Relaxed structures from a DFT study of S substituting for Al at the metastable form of the Σ5 (310)[001] symmetric tilt grain boundary in θ-CuAl2

They can include metastable forms and reference structures, such as a clean host or a free molecule. Learned potentials proposed many of the starting structures, and made any amorphous part.

A periodic cell (Al111Cu56S), relaxed in r2SCAN with the first 24 atoms held:
168
Lattice="9.5995 0 0 -2.3999 9.4891 0 0 0 26.8257" pbc="T T T"
Al 3.6 2.923 0.104
Al 8.4 2.923 0.104
Al -1.199 8.609 0.603
Al 3.6 8.609 0.603
Al 1.2 2.203 1.254
Al 6 2.203 1.254
Cu 0.021 4.552 1.333
Cu 2.38 4.552 1.333
Cu 4.82 4.552 1.333
Cu 7.179 4.552 1.333
Al 3.6 0.436 1.421
Al 8.4 0.436 1.421
Al 1.2 6.786 1.358
Al 6 6.786 1.358
Al 1.2 6.831 25.486
Al 6 6.831 25.486
Al 1.2 3.562 25.773
Al 6 3.562 25.773
Cu 0.025 1.041 26.032
Cu 2.376 1.041 26.032
Cu 4.824 1.041 26.032
Cu 7.175 1.041 26.032
Al -1.199 5.928 26.422
Al 3.6 5.928 26.422
Al 3.584 2.873 2.87
Al 8.389 2.873 2.868
Al -1.205 6.114 2.873
Al 3.602 6.11 2.876
Cu -0.005 8.336 2.973
Cu 2.396 8.323 2.97
Cu 4.796 8.331 2.964
Cu 7.196 8.329 2.972
Al 1.186 0.998 3.531
Al 5.987 0.991 3.522
Al 1.189 4.299 3.545
Al 5.992 4.294 3.545
Al 5.992 6.747 4.619
Al 1.18 6.755 4.628
Al 3.589 0.36 4.702
Al 8.384 0.361 4.701
Cu -0.021 2.641 5.042
Cu 4.775 2.628 5.042
Cu 7.184 2.627 5.042
Cu 2.379 2.635 5.051
Al -1.215 4.888 5.29
Al 3.571 4.88 5.286
Al -1.213 8.087 5.275
Al 3.59 8.066 5.265
Al 5.973 0.978 6.534
Al 1.166 0.999 6.557
Al 5.973 4.23 6.622
Al 1.169 4.22 6.672
Cu 4.773 6.449 6.869
Cu -0.028 6.483 6.879
Cu 2.371 6.465 6.885
Cu 7.172 6.475 6.873
Al 1.161 8.716 7.129
Al 5.974 8.702 7.121
Al 8.366 2.415 7.25
Al 3.576 2.401 7.254
Al 8.369 4.855 8.434
Al -1.241 8.1 8.44
Al 3.581 8.058 8.418
Al 3.543 4.821 8.462
Cu 4.755 0.739 8.754
Cu -0.04 0.789 8.768
Cu 2.345 0.816 8.789
Cu 7.185 0.758 8.761
Al 5.95 2.999 8.977
Al 1.135 3.027 9.088
Al 1.158 6.25 9.101
Al 5.959 6.156 9.101
Al 3.558 2.325 10.328
Al 6.039 8.59 10.331
Al 8.374 2.306 10.358
Al 1.005 8.747 10.38
Cu 4.739 4.507 10.712
Cu 7.147 4.499 10.669
Cu -0.075 4.651 10.689
Al 3.663 6.842 10.75
Cu 2.352 4.554 10.755
Al -1.359 6.926 10.811
Al 5.981 0.261 10.891
Al 5.914 2.615 11.916
Al 1.128 6.441 11.885
Al 5.959 5.868 12.379
S -0.233 1.777 12.545
Cu 4.769 8.341 12.607
Cu 2.33 8.495 12.642
Al 1.125 3.707 12.693
Cu 7.121 8.326 12.651
Cu -0.055 8.513 12.692
Al 8.06 3.764 12.879
Al 3.687 3.428 13.01
Al 3.49 6.417 13.388
Al -1.194 6.508 13.505
Al 3.538 0.82 14.099
Al 8.373 0.475 14.278
Al 1.168 7.115 14.601
Al 5.949 2.626 14.686
Cu -0.049 4.787 14.722
Cu 2.349 4.805 14.73
Cu 4.768 4.875 14.74
Al 5.922 7.174 14.694
Cu 7.125 4.897 14.799
Al -1.183 8.908 14.948
Al 3.499 8.941 14.855
Al 1.204 2.741 15.272
Al -1.222 6.52 16.299
Al 3.563 6.539 16.268
Cu 4.775 1.1 16.407
Cu 7.153 1.11 16.387
Al 3.649 3.333 16.375
Al 8.304 3.322 16.368
Cu -0.038 1.057 16.465
Cu 2.396 1.06 16.491
Al 1.178 8.394 16.888
Al 1.164 5.136 16.973
Al 5.952 5.15 16.995
Al 5.958 8.421 16.959
Al 1.188 2.682 18.12
Al 5.98 2.689 18.082
Al 3.56 9.085 18.135
Al -1.223 9.059 18.173
Cu -0.023 6.811 18.474
Cu 2.378 6.811 18.46
Cu 4.769 6.834 18.488
Cu 7.175 6.815 18.492
Al 3.597 1.388 18.743
Al 8.369 1.391 18.727
Al 3.59 4.586 18.74
Al 8.369 4.58 18.742
Al 1.188 8.478 19.969
Al 5.988 8.487 19.979
Al 1.18 5.259 20.097
Al 5.98 5.251 20.093
Cu -0.011 3.025 20.336
Cu 2.391 3.035 20.341
Cu 4.792 3.027 20.339
Cu 7.189 3.026 20.343
Al 5.993 0.795 20.55
Al 1.196 0.796 20.564
Al -1.209 7.087 20.704
Al 3.581 7.089 20.698
Al 3.597 1.457 21.906
Al 8.392 1.455 21.908
Al 3.599 4.688 21.911
Al 8.399 4.682 21.913
Cu -0.01 8.742 22.193
Cu 2.402 8.746 22.193
Cu 4.789 8.744 22.194
Cu 7.202 8.745 22.2
Al 1.197 6.503 22.465
Al 5.998 6.504 22.469
Al 1.198 3.357 22.585
Al 5.993 3.353 22.585
Al 1.2 0.925 23.763
Al 6 0.925 23.762
Al -1.195 7.273 23.889
Al 3.599 7.274 23.885
Al 3.601 2.694 24.247
Al 8.403 2.696 24.246
Cu -0.007 5.013 24.175
Cu 2.409 5.013 24.172
Cu 4.793 5.013 24.177
Cu 7.208 5.011 24.175
Al 1.197 9.145 24.348
Al 5.996 9.148 24.35

A periodic cell (Al111Cu56S), relaxed in r2SCAN with the first 24 atoms held:
168
Lattice="9.5995 0 0 -2.3999 9.4891 0 0 0 26.8257" pbc="T T T"
Al 3.6 2.923 0.104
Al 8.4 2.923 0.104
Al -1.199 8.609 0.603
Al 3.6 8.609 0.603
Al 1.2 2.203 1.254
Al 6 2.203 1.254
Cu 0.021 4.552 1.333
Cu 2.38 4.552 1.333
Cu 4.82 4.552 1.333
Cu 7.179 4.552 1.333
Al 3.6 0.436 1.421
Al 8.4 0.436 1.421
Al 1.2 6.786 1.358
Al 6 6.786 1.358
Al 1.2 6.831 25.486
Al 6 6.831 25.486
Al 1.2 3.562 25.773
Al 6 3.562 25.773
Cu 0.025 1.041 26.032
Cu 2.376 1.041 26.032
Cu 4.824 1.041 26.032
Cu 7.175 1.041 26.032
Al -1.199 5.928 26.422
Al 3.6 5.928 26.422
Al 3.582 2.859 2.864
Al 8.381 2.858 2.862
Al -1.204 6.097 2.882
Al 3.596 6.094 2.88
Cu -0.009 8.315 2.959
Cu 2.39 8.305 2.966
Cu 4.789 8.312 2.966
Cu 7.19 8.306 2.962
Al 1.177 0.963 3.512
Al 5.976 0.963 3.512
Al 1.184 4.264 3.543
Al 5.984 4.263 3.544
Al 1.172 6.717 4.612
Al 5.973 6.713 4.62
Al 3.578 0.319 4.695
Al 8.379 0.321 4.694
Cu -0.035 2.59 5.035
Cu 2.37 2.584 5.041
Cu 4.766 2.588 5.035
Cu 7.17 2.582 5.037
Al 3.568 4.831 5.278
Al 8.364 4.835 5.28
Al -1.228 8.015 5.258
Al 3.571 8.017 5.262
Al 1.151 0.92 6.513
Al 5.957 0.919 6.518
Al 1.153 4.175 6.622
Al 5.966 4.168 6.63
Cu -0.043 6.397 6.878
Cu 2.357 6.4 6.863
Cu 4.756 6.392 6.881
Cu 7.155 6.4 6.88
Al 1.154 8.622 7.108
Al 5.94 8.622 7.096
Al 3.561 2.343 7.241
Al 8.349 2.343 7.247
Al 3.564 4.769 8.443
Al -1.259 7.971 8.444
Al 8.348 4.753 8.453
Al 3.548 7.96 8.47
Cu -0.076 0.674 8.705
Cu 2.348 0.688 8.733
Cu 4.753 0.687 8.727
Cu 7.148 0.681 8.748
Al 1.118 2.927 8.991
Al 5.997 2.959 8.998
Al 1.174 6.118 9.113
Al 5.956 6.102 9.138
Al 3.59 2.289 10.219
Al 1.158 8.54 10.299
Al 5.908 8.515 10.335
Al 8.335 2.192 10.394
Cu 2.355 4.443 10.671
Cu -0.048 4.496 10.681
Cu 4.762 4.456 10.715
Al 1.099 0.222 10.831
Cu 7.18 4.452 10.757
Al 3.554 6.74 10.845
Al -1.244 6.754 10.81
Al 5.92 0.367 10.932
Al 1.026 2.651 11.887
Al 5.979 2.686 12.087
Al 5.957 5.938 12.349
Al 1.216 5.777 12.439
Cu 2.339 8.31 12.501
Cu -0.024 8.359 12.526
Cu 4.783 8.505 12.625
Cu 7.139 8.458 12.637
Al 3.622 3.858 12.888
Al 8.357 3.558 13.021
S 2.583 1.808 13.312
Al -1.226 6.544 13.495
Al 3.604 6.649 13.587
Al 8.389 0.882 14.056
Al 1.16 7.391 14.616
Cu 0.029 4.932 14.728
Al 5.996 7.306 14.672
Al 5.986 2.704 14.791
Cu 7.172 4.945 14.771
Cu 2.381 5.024 14.799
Cu 4.814 4.959 14.774
Al 3.451 9.16 14.778
Al -1.228 8.995 14.917
Al 1.226 2.777 14.98
Al 8.362 3.394 16.316
Al -1.194 6.596 16.31
Al 3.6 6.711 16.309
Cu 0.009 1.178 16.407
Cu 7.193 1.164 16.406
Al 3.618 3.419 16.364
Cu 4.804 1.218 16.492
Cu 2.392 1.193 16.579
Al 5.989 5.241 16.988
Al 1.205 5.258 16.989
Al 1.199 8.545 16.952
Al 6.01 8.524 16.96
Al 1.203 2.817 18.101
Al 6.013 2.788 18.097
Al -1.21 9.157 18.194
Al 3.607 9.185 18.166
Cu 0.002 6.908 18.486
Cu 2.407 6.923 18.488
Cu 4.805 6.918 18.489
Cu 7.207 6.897 18.492
Al 8.412 1.488 18.711
Al 8.403 4.647 18.716
Al 3.607 4.674 18.74
Al 3.618 1.485 18.776
Al 1.21 8.563 19.99
Al 6.014 8.578 19.974
Al 1.203 5.336 20.096
Al 6.011 5.33 20.089
Cu 0.01 3.1 20.338
Cu 7.211 3.1 20.343
Cu 2.411 3.117 20.36
Cu 4.813 3.114 20.355
Al 1.212 0.874 20.584
Al 6.011 0.872 20.577
Al -1.19 7.145 20.706
Al 3.608 7.153 20.705
Al 3.614 1.507 21.897
Al 8.412 1.514 21.907
Al -1.187 4.733 21.921
Al 3.611 4.745 21.928
Cu 0.002 8.79 22.202
Cu 2.418 8.796 22.205
Cu 4.807 8.796 22.192
Cu 7.215 8.791 22.202
Al 6.009 6.547 22.474
Al 1.208 6.551 22.482
Al 1.204 3.393 22.591
Al 6.008 3.392 22.591
Al 1.206 0.957 23.767
Al 6.005 0.956 23.768
Al -1.192 7.301 23.888
Al 3.609 7.3 23.88
Al 3.606 2.715 24.25
Cu -0.002 5.033 24.18
Cu 2.413 5.032 24.183
Cu 4.798 5.035 24.18
Cu 7.213 5.033 24.178
Al 8.403 2.717 24.251
Al 1.206 9.154 24.355
Al 6.004 9.154 24.353

A periodic cell (Al111Cu56S), relaxed in r2SCAN with the first 24 atoms held:
168
Lattice="9.5995 0 0 -2.3999 9.4891 0 0 0 26.8257" pbc="T T T"
Al 3.6 2.923 0.104
Al 8.4 2.923 0.104
Al -1.199 8.609 0.603
Al 3.6 8.609 0.603
Al 1.2 2.203 1.254
Al 6 2.203 1.254
Cu 0.021 4.552 1.333
Cu 2.38 4.552 1.333
Cu 4.82 4.552 1.333
Cu 7.179 4.552 1.333
Al 3.6 0.436 1.421
Al 8.4 0.436 1.421
Al 1.2 6.786 1.358
Al 6 6.786 1.358
Al 1.2 6.831 25.486
Al 6 6.831 25.486
Al 1.2 3.562 25.773
Al 6 3.562 25.773
Cu 0.025 1.041 26.032
Cu 2.376 1.041 26.032
Cu 4.824 1.041 26.032
Cu 7.175 1.041 26.032
Al -1.199 5.928 26.422
Al 3.6 5.928 26.422
Al 3.585 2.868 2.878
Al 8.385 2.865 2.876
Al -1.204 6.113 2.876
Al 3.6 6.11 2.881
Cu -0.01 8.338 2.974
Cu 2.391 8.324 2.979
Cu 4.792 8.334 2.969
Cu 7.191 8.329 2.978
Al 1.178 0.998 3.531
Al 5.98 0.991 3.535
Al 1.185 4.286 3.553
Al 5.988 4.29 3.55
Al 5.982 6.745 4.624
Al 1.17 6.752 4.622
Al 8.379 0.35 4.721
Al 3.581 0.35 4.724
Cu -0.029 2.623 5.061
Cu 2.375 2.616 5.067
Cu 4.769 2.624 5.056
Cu 7.173 2.622 5.059
Al -1.225 4.883 5.289
Al 3.572 4.875 5.288
Al -1.222 8.093 5.282
Al 3.582 8.073 5.271
Al 1.16 0.991 6.606
Al 5.951 0.971 6.563
Al 1.17 4.223 6.645
Al 5.959 4.235 6.629
Cu -0.032 6.483 6.87
Cu 2.366 6.465 6.87
Cu 4.761 6.464 6.881
Cu 7.164 6.479 6.878
Al 1.153 8.707 7.169
Al 5.963 8.708 7.154
Al 3.557 2.383 7.286
Al 8.362 2.377 7.266
Al 8.351 4.837 8.386
Al 3.56 4.82 8.457
Al -1.245 8.042 8.481
Al 3.557 8.046 8.457
Cu 4.748 0.751 8.815
Cu 7.147 0.753 8.792
Cu -0.049 0.762 8.864
Cu 2.349 0.775 8.873
Al 1.175 3.027 9.046
Al 5.91 3.019 8.992
Al 1.188 6.209 9.103
Al 5.952 6.189 9.116
Al 8.319 2.398 10.248
Al 3.596 2.301 10.429
Al 1.161 8.613 10.392
Al 5.947 8.584 10.37
Cu 7.16 4.538 10.643
Cu -0.033 4.619 10.562
Cu 2.363 4.503 10.715
Cu 4.742 4.539 10.728
Al -1.221 6.836 10.847
Al 3.547 6.822 10.8
Al 5.966 0.439 11.029
Al 1.118 0.424 11.061
Al 5.981 2.847 12.124
Al 6.001 5.928 12.329
Al 1.129 5.83 12.378
Cu 7.134 8.298 12.611
Cu -0.022 8.437 12.641
Cu 2.337 8.377 12.618
Cu 4.771 8.38 12.619
Al 8.462 3.965 12.712
S 0.004 1.942 12.753
Al 3.418 3.454 12.933
Al 3.561 6.452 13.454
Al -1.206 6.572 13.616
Al 3.567 0.839 14.005
Al 8.383 0.508 14.209
Cu 2.347 4.822 14.699
Cu 4.792 4.82 14.67
Cu 7.163 4.809 14.688
Al 5.94 7.149 14.691
Al 1.204 7.205 14.674
Al 1.22 2.623 14.767
Al 5.946 2.6 14.788
Cu -0.001 4.865 14.76
Al 3.515 8.953 14.842
Al -1.165 8.919 14.955
Al 3.606 3.344 16.333
Al 8.39 3.312 16.295
Al -1.216 6.507 16.313
Al 3.58 6.509 16.268
Cu -0.008 1.099 16.407
Cu 2.383 1.125 16.411
Cu 4.772 1.103 16.396
Cu 7.181 1.097 16.375
Al 5.972 5.127 16.935
Al 1.176 8.449 16.936
Al 5.986 8.431 16.932
Al 1.193 5.158 16.965
Al 5.988 2.692 18.049
Al 1.193 2.711 18.057
Al -1.222 9.087 18.138
Al 3.584 9.091 18.123
Cu -0.014 6.831 18.48
Cu 2.392 6.832 18.462
Cu 4.786 6.829 18.462
Cu 7.185 6.809 18.468
Al 3.588 1.409 18.706
Al 8.392 1.403 18.692
Al 3.599 4.593 18.718
Al 8.388 4.572 18.698
Al 1.196 8.501 19.962
Al 5.998 8.494 19.957
Al 1.188 5.264 20.08
Al 5.99 5.255 20.079
Cu -0.004 3.031 20.315
Cu 2.395 3.042 20.316
Cu 4.797 3.033 20.32
Cu 7.195 3.029 20.313
Al 1.201 0.804 20.542
Al 5.997 0.799 20.534
Al -1.205 7.092 20.695
Al 3.594 7.098 20.684
Al 3.6 1.467 21.891
Al 8.398 1.467 21.896
Al 3.603 4.691 21.9
Al 8.403 4.684 21.899
Cu -0.005 8.753 22.183
Cu 2.408 8.753 22.186
Cu 4.794 8.752 22.181
Cu 7.206 8.752 22.183
Al 1.2 6.508 22.458
Al 6.002 6.506 22.453
Al 1.2 3.36 22.569
Al 5.999 3.358 22.569
Al 1.2 0.928 23.758
Al 6.002 0.928 23.758
Al -1.195 7.273 23.874
Al 3.606 7.273 23.872
Al 3.604 2.697 24.241
Al 8.406 2.697 24.243
Cu -0.004 5.014 24.171
Cu 2.411 5.013 24.168
Cu 4.797 5.014 24.17
Cu 7.21 5.012 24.166
Al 1.199 9.146 24.342
Al 6.001 9.146 24.343

A slab (Al111Cu56S), relaxed in r2SCAN with the first 24 atoms held:
168
Lattice="9.5995 0 0 -2.3999 9.4891 0 0 0 39.15" pbc="T T F"
Al 1.202 6.825 18.48
Al 6.001 6.825 18.48
Al 1.202 3.579 18.765
Al 6.001 3.579 18.765
Cu 0.028 1.049 19.015
Cu 2.376 1.049 19.015
Cu 4.827 1.049 19.015
Cu 7.175 1.049 19.015
Al -1.198 5.928 19.406
Al 3.602 5.928 19.406
Al 3.602 2.924 19.927
Al 8.401 2.924 19.927
Al -1.198 8.62 20.423
Al 3.602 8.62 20.423
Al 1.202 2.212 21.069
Al 6.001 2.212 21.069
Al 3.602 0.432 21.234
Al 8.401 0.432 21.234
Cu 0.023 4.559 21.152
Cu 2.381 4.559 21.152
Cu 4.822 4.559 21.152
Cu 7.181 4.559 21.152
Al 1.202 6.794 21.172
Al 6.001 6.794 21.172
Al -1.212 6.892 6.514
Al 3.588 6.893 6.513
Al 1.188 7.227 7.514
Al 5.987 7.227 7.512
Cu 2.388 5.011 7.649
Cu 7.188 5.011 7.65
Cu -0.011 5.011 7.653
Cu 4.788 5.011 7.653
Al 1.189 2.908 8.12
Al 5.988 2.908 8.12
Al -1.2 8.992 8.103
Al 3.599 8.993 8.102
Al 3.588 3.43 9.23
Al 8.388 3.429 9.23
Al -1.211 6.533 9.286
Al 3.589 6.533 9.285
Cu -0.006 1.211 9.483
Cu 2.388 1.214 9.486
Cu 4.794 1.212 9.484
Cu 7.188 1.214 9.485
Al 1.191 8.519 9.843
Al 5.991 8.519 9.843
Al 1.192 5.279 9.906
Al 5.991 5.279 9.906
Al 1.19 2.843 11.063
Al 5.989 2.843 11.063
Al -1.211 9.16 11.145
Al 3.588 9.161 11.144
Cu -0.009 6.915 11.446
Cu 2.392 6.914 11.448
Cu 4.791 6.915 11.446
Cu 7.191 6.914 11.447
Al 3.594 4.647 11.648
Al 8.393 4.647 11.646
Al 3.593 1.506 11.716
Al 8.392 1.507 11.714
Al 1.194 8.571 12.938
Al 5.993 8.572 12.937
Al 1.188 5.338 13.037
Al 5.989 5.338 13.036
Cu -0.007 3.109 13.312
Cu 2.387 3.111 13.31
Cu 4.793 3.109 13.313
Cu 7.188 3.111 13.309
Al 1.193 0.87 13.554
Al 5.993 0.87 13.553
Al -1.204 7.137 13.666
Al 3.596 7.138 13.666
Al 3.588 1.516 14.885
Al 8.387 1.516 14.886
Al 3.594 4.73 14.898
Al 8.394 4.731 14.897
Cu -0.01 8.786 15.168
Cu 2.402 8.786 15.166
Cu 4.79 8.787 15.167
Cu 7.202 8.786 15.166
Al 1.199 6.545 15.449
Al 6 6.544 15.448
Al 1.198 3.379 15.56
Al 5.998 3.379 15.56
Al 1.2 0.953 16.744
Al 6 0.954 16.744
Al -1.203 7.303 16.877
Al 3.597 7.305 16.875
Cu -0.005 5.03 17.146
Cu 2.408 5.031 17.149
Cu 4.794 5.031 17.146
Cu 7.207 5.03 17.148
Al 3.605 2.715 17.242
Al 8.405 2.715 17.243
Al 1.201 9.153 17.329
Al 6 9.152 17.329
Al 3.601 2.853 22.689
Al 8.402 2.855 22.69
Al -1.197 6.101 22.706
Al 3.606 6.1 22.701
Cu 0.002 8.319 22.797
Cu 2.404 8.317 22.799
Cu 4.802 8.319 22.804
Cu 7.201 8.319 22.801
Al 1.198 0.984 23.333
Al 6 0.986 23.332
Al 1.198 4.265 23.37
Al 5.999 4.266 23.368
Al 3.599 0.332 24.54
Al 8.401 0.331 24.549
Al 1.2 6.726 24.454
Al 6.007 6.724 24.454
Cu -0.004 2.593 24.88
Cu 2.399 2.592 24.876
Cu 4.801 2.591 24.875
Cu 7.204 2.595 24.878
Al 3.595 4.848 25.109
Al -1.199 4.856 25.107
Al -1.198 8.049 25.107
Al 3.599 8.06 25.098
Al 1.204 0.942 26.406
Al 6.005 0.95 26.413
Al 1.195 4.186 26.479
Al 6 4.198 26.459
Cu 0.001 6.426 26.717
Cu 2.402 6.447 26.697
Cu 7.203 6.434 26.713
Cu 4.799 6.452 26.69
Al 1.192 8.671 26.985
Al 6.007 8.676 26.998
Al 3.601 2.326 27.092
Al 8.408 2.335 27.113
Al 3.605 4.784 28.201
Al -1.193 4.781 28.292
Al -1.194 7.933 28.41
Al 3.605 7.984 28.352
Cu 2.395 0.702 28.638
Cu 4.81 0.72 28.646
Cu 0.023 0.703 28.653
Cu 7.186 0.718 28.655
Al 6.015 2.97 28.833
Al 1.173 2.962 28.861
Al 1.17 6.101 28.948
Al 6.026 6.11 28.933
Al 1.234 8.554 30.108
Al 5.998 8.575 30.126
Al 8.399 2.207 30.215
Al 3.601 2.304 30.17
Cu 2.408 4.524 30.409
Cu 4.786 4.537 30.395
Cu 7.194 4.427 30.548
Cu 0.007 4.4 30.661
Al 3.602 6.736 30.749
Al -1.179 6.653 30.799
Al 1.266 0.523 30.987
Al 5.975 0.609 31.04
Al 1.25 6.138 31.92
Al 5.98 6.125 31.918
Al 1.636 2.994 32.198
Al 5.398 3.098 32.262
Cu 0.03 8.229 32.315
Cu 7.226 8.211 32.301
Cu 2.42 8.269 32.327
Cu 4.815 8.277 32.307
Al 8.517 0.842 32.61
Al 3.596 0.875 32.6
Al 8.245 3.408 32.635
S 3.495 2.836 33.774

A slab (Al111Cu56S), relaxed in r2SCAN with the first 24 atoms held:
168
Lattice="9.5995 0 0 -2.3999 9.4891 0 0 0 39.15" pbc="T T F"
Al 1.202 6.825 18.48
Al 6.001 6.825 18.48
Al 1.202 3.579 18.765
Al 6.001 3.579 18.765
Cu 0.028 1.049 19.015
Cu 2.376 1.049 19.015
Cu 4.827 1.049 19.015
Cu 7.175 1.049 19.015
Al -1.198 5.928 19.406
Al 3.602 5.928 19.406
Al 3.602 2.924 19.927
Al 8.401 2.924 19.927
Al -1.198 8.62 20.423
Al 3.602 8.62 20.423
Al 1.202 2.212 21.069
Al 6.001 2.212 21.069
Al 3.602 0.432 21.234
Al 8.401 0.432 21.234
Cu 0.023 4.559 21.152
Cu 2.381 4.559 21.152
Cu 4.822 4.559 21.152
Cu 7.181 4.559 21.152
Al 1.202 6.794 21.172
Al 6.001 6.794 21.172
S 3.631 8.216 6.024
Al -1.175 7.023 6.585
Al 1.755 7.082 7.149
Al 5.505 7.113 7.178
Cu 0.053 5.101 7.593
Cu 7.161 5.111 7.591
Cu 2.421 4.849 7.771
Cu 4.787 4.875 7.775
Al 1.177 2.836 8.13
Al 3.611 9.024 8.148
Al -1.247 9.08 8.094
Al 6.019 2.867 8.15
Al 8.404 3.466 9.183
Al 3.595 3.324 9.308
Al 3.602 6.497 9.251
Al -1.196 6.57 9.259
Cu 2.405 1.139 9.524
Cu -0.026 1.199 9.518
Cu 4.801 1.155 9.525
Cu 7.199 1.208 9.521
Al 1.243 8.385 9.582
Al 5.949 8.423 9.619
Al 1.165 5.233 9.93
Al 6.044 5.238 9.928
Al 1.185 2.795 11.081
Al 5.998 2.812 11.09
Al -1.214 9.142 11.131
Al 3.602 9.143 11.169
Cu 0.013 6.94 11.402
Cu 2.399 6.915 11.41
Cu 4.802 6.912 11.411
Cu 7.19 6.939 11.399
Al 8.403 4.668 11.624
Al 3.601 1.507 11.734
Al 8.39 1.463 11.749
Al 3.599 4.658 11.667
Al 5.994 8.548 12.939
Al 1.204 8.562 12.925
Al 1.191 5.355 13.02
Al 6.003 5.353 13.02
Cu -0.008 3.12 13.31
Cu 2.388 3.122 13.318
Cu 4.8 3.118 13.323
Cu 7.199 3.12 13.309
Al 1.193 0.88 13.563
Al 6 0.875 13.562
Al -1.197 7.141 13.631
Al 3.604 7.141 13.645
Al 3.591 1.519 14.889
Al 8.394 1.512 14.886
Al 3.599 4.738 14.902
Al 8.392 4.745 14.897
Cu -0.004 8.786 15.158
Cu 2.403 8.784 15.163
Cu 4.793 8.78 15.169
Cu 7.206 8.78 15.164
Al 1.202 6.544 15.439
Al 6.003 6.538 15.441
Al 1.198 3.38 15.563
Al 6.002 3.38 15.567
Al 1.202 0.95 16.739
Al 6 0.952 16.742
Al -1.199 7.307 16.868
Al 3.598 7.308 16.876
Cu -0.003 5.033 17.141
Cu 2.407 5.035 17.146
Cu 7.207 5.033 17.15
Al 3.607 2.716 17.243
Al 8.403 2.716 17.241
Cu 4.795 5.033 17.15
Al 1.202 9.151 17.33
Al 6 9.152 17.331
Al 3.602 2.856 22.685
Al 8.402 2.857 22.685
Al -1.196 6.097 22.709
Al 3.604 6.097 22.709
Cu 0.002 8.314 22.801
Cu 2.402 8.314 22.799
Cu 4.802 8.314 22.801
Cu 7.202 8.314 22.8
Al 1.201 0.98 23.332
Al 6 0.98 23.333
Al 1.199 4.269 23.367
Al 5.998 4.269 23.368
Al 3.602 0.33 24.542
Al 8.401 0.33 24.542
Al 1.202 6.722 24.465
Al 6.002 6.722 24.466
Cu 0 2.595 24.871
Cu 2.401 2.596 24.871
Cu 4.8 2.594 24.872
Cu 7.201 2.596 24.871
Al -1.203 4.853 25.116
Al 3.598 4.851 25.117
Al -1.201 8.039 25.105
Al 3.6 8.04 25.106
Al 1.206 0.94 26.385
Al 6.004 0.94 26.385
Al 1.199 4.174 26.488
Al 5.999 4.174 26.488
Cu -0.001 6.423 26.724
Cu 2.401 6.425 26.727
Cu 4.799 6.423 26.724
Cu 7.201 6.425 26.728
Al 1.199 8.656 26.971
Al 5.999 8.656 26.97
Al 3.603 2.337 27.086
Al 8.403 2.337 27.086
Al -1.198 4.765 28.263
Al 3.601 4.765 28.263
Al -1.195 7.961 28.378
Al 3.604 7.961 28.379
Cu 0.007 0.705 28.609
Cu 2.4 0.706 28.61
Cu 4.807 0.705 28.61
Cu 7.2 0.706 28.609
Al 1.2 2.944 28.88
Al 6 2.944 28.881
Al 1.199 6.12 28.971
Al 5.998 6.12 28.97
Al 1.206 8.571 30.133
Al 6.006 8.57 30.133
Al 3.601 2.264 30.178
Al 8.401 2.264 30.178
Cu -0.004 4.491 30.514
Cu 2.406 4.491 30.514
Cu 4.795 4.491 30.514
Cu 7.205 4.491 30.514
Al -1.199 6.723 30.801
Al 3.599 6.723 30.801
Al 1.204 0.365 30.869
Al 6.003 0.365 30.869
Al 1.204 2.79 32.011
Al 6.004 2.79 32.01
Al 1.201 6.122 31.968
Al 6.001 6.123 31.966
Cu 0.013 8.257 32.36
Cu 2.392 8.256 32.361
Cu 4.813 8.258 32.359
Cu 7.192 8.256 32.36
Al 3.607 0.938 32.567
Al 8.409 0.938 32.566
Al 3.603 3.658 32.631
Al 8.403 3.66 32.63
